Relaxed structures: Fm-3m NiSi2(111) on P21/c HfO2(10-1)

8 cells of NiSi2(111) on 3 of HfO2(10-1), with [1-21] along [101]; the film is strained by +2.0% and +1.8% in the plane and −1.0% along its normal. The learned potential PET-MAD placed the film on the substrate, for up to three pairs of terminations. DFT then relaxed up to 6 Å on each side of the interface, with the rest of the substrate held and the rest of the film rigid, and the same atoms of each slab alone.

The strained slab of Fm-3m NiSi2(111) alone (32 Ni and 64 Si atoms), relaxed in r2SCAN+rVV10:
96
Lattice="0 6.7011 0 -15.5113 0 0 0 0 24" pbc="T T F"
Si -13.513 2.468 6.735
Si -9.635 2.468 6.735
Si -5.758 2.468 6.734
Si -1.88 2.468 6.735
Si -15.452 5.818 6.734
Si -11.574 5.818 6.735
Si -7.696 5.818 6.735
Si -3.819 5.818 6.734
Ni -13.513 0.228 7.433
Ni -9.635 0.228 7.433
Ni -5.758 0.228 7.433
Ni -1.88 0.228 7.433
Ni -15.452 3.578 7.433
Ni -11.574 3.578 7.433
Ni -7.697 3.578 7.433
Ni -3.819 3.578 7.433
Si -15.452 1.343 8.099
Si -11.574 1.342 8.099
Si -7.696 1.342 8.099
Si -3.819 1.342 8.099
Si -13.513 4.693 8.099
Si -9.635 4.693 8.099
Si -5.758 4.693 8.099
Si -1.88 4.693 8.099
Si -13.513 0.235 9.706
Si -9.635 0.235 9.706
Si -5.757 0.235 9.706
Si -1.879 0.235 9.706
Si -15.452 3.585 9.706
Si -11.574 3.586 9.706
Si -7.696 3.585 9.706
Si -3.818 3.586 9.706
Ni -15.452 1.351 10.459
Ni -11.574 1.351 10.459
Ni -7.696 1.351 10.459
Ni -3.818 1.351 10.459
Ni -13.513 4.702 10.459
Ni -9.635 4.702 10.459
Ni -5.757 4.702 10.459
Ni -1.879 4.702 10.459
Si -13.513 2.468 11.21
Si -9.635 2.468 11.21
Si -5.757 2.468 11.21
Si -1.879 2.468 11.21
Si -15.452 5.819 11.21
Si -11.574 5.819 11.21
Si -7.696 5.819 11.21
Si -3.818 5.819 11.21
Si -15.451 1.354 12.794
Si -11.573 1.354 12.794
Si -7.696 1.354 12.794
Si -3.818 1.354 12.794
Si -13.512 4.705 12.794
Si -9.634 4.705 12.794
Si -5.757 4.705 12.794
Si -1.879 4.705 12.794
Ni -13.513 2.47 13.515
Ni -9.635 2.47 13.515
Ni -5.757 2.47 13.515
Ni -1.879 2.47 13.515
Ni -15.452 5.82 13.515
Ni -11.574 5.82 13.515
Ni -7.696 5.82 13.515
Ni -3.818 5.82 13.515
Si -13.513 0.235 14.28
Si -9.635 0.235 14.28
Si -5.757 0.235 14.28
Si -1.879 0.235 14.28
Si -15.452 3.585 14.28
Si -11.574 3.585 14.28
Si -7.696 3.585 14.28
Si -3.818 3.585 14.28
Si -13.514 2.467 15.878
Si -9.637 2.467 15.878
Si -5.759 2.467 15.878
Si -1.881 2.467 15.878
Si -15.453 5.818 15.878
Si -11.575 5.818 15.878
Si -7.698 5.818 15.878
Si -3.82 5.818 15.878
Ni -13.515 0.232 16.562
Ni -9.637 0.232 16.562
Ni -5.759 0.232 16.562
Ni -1.881 0.232 16.562
Ni -15.454 3.583 16.562
Ni -11.576 3.583 16.562
Ni -7.698 3.583 16.562
Ni -3.82 3.583 16.562
Si -15.453 1.349 17.299
Si -11.575 1.349 17.299
Si -7.697 1.349 17.299
Si -3.82 1.349 17.299
Si -13.514 4.699 17.299
Si -9.636 4.699 17.299
Si -5.758 4.699 17.299
Si -1.881 4.699 17.299
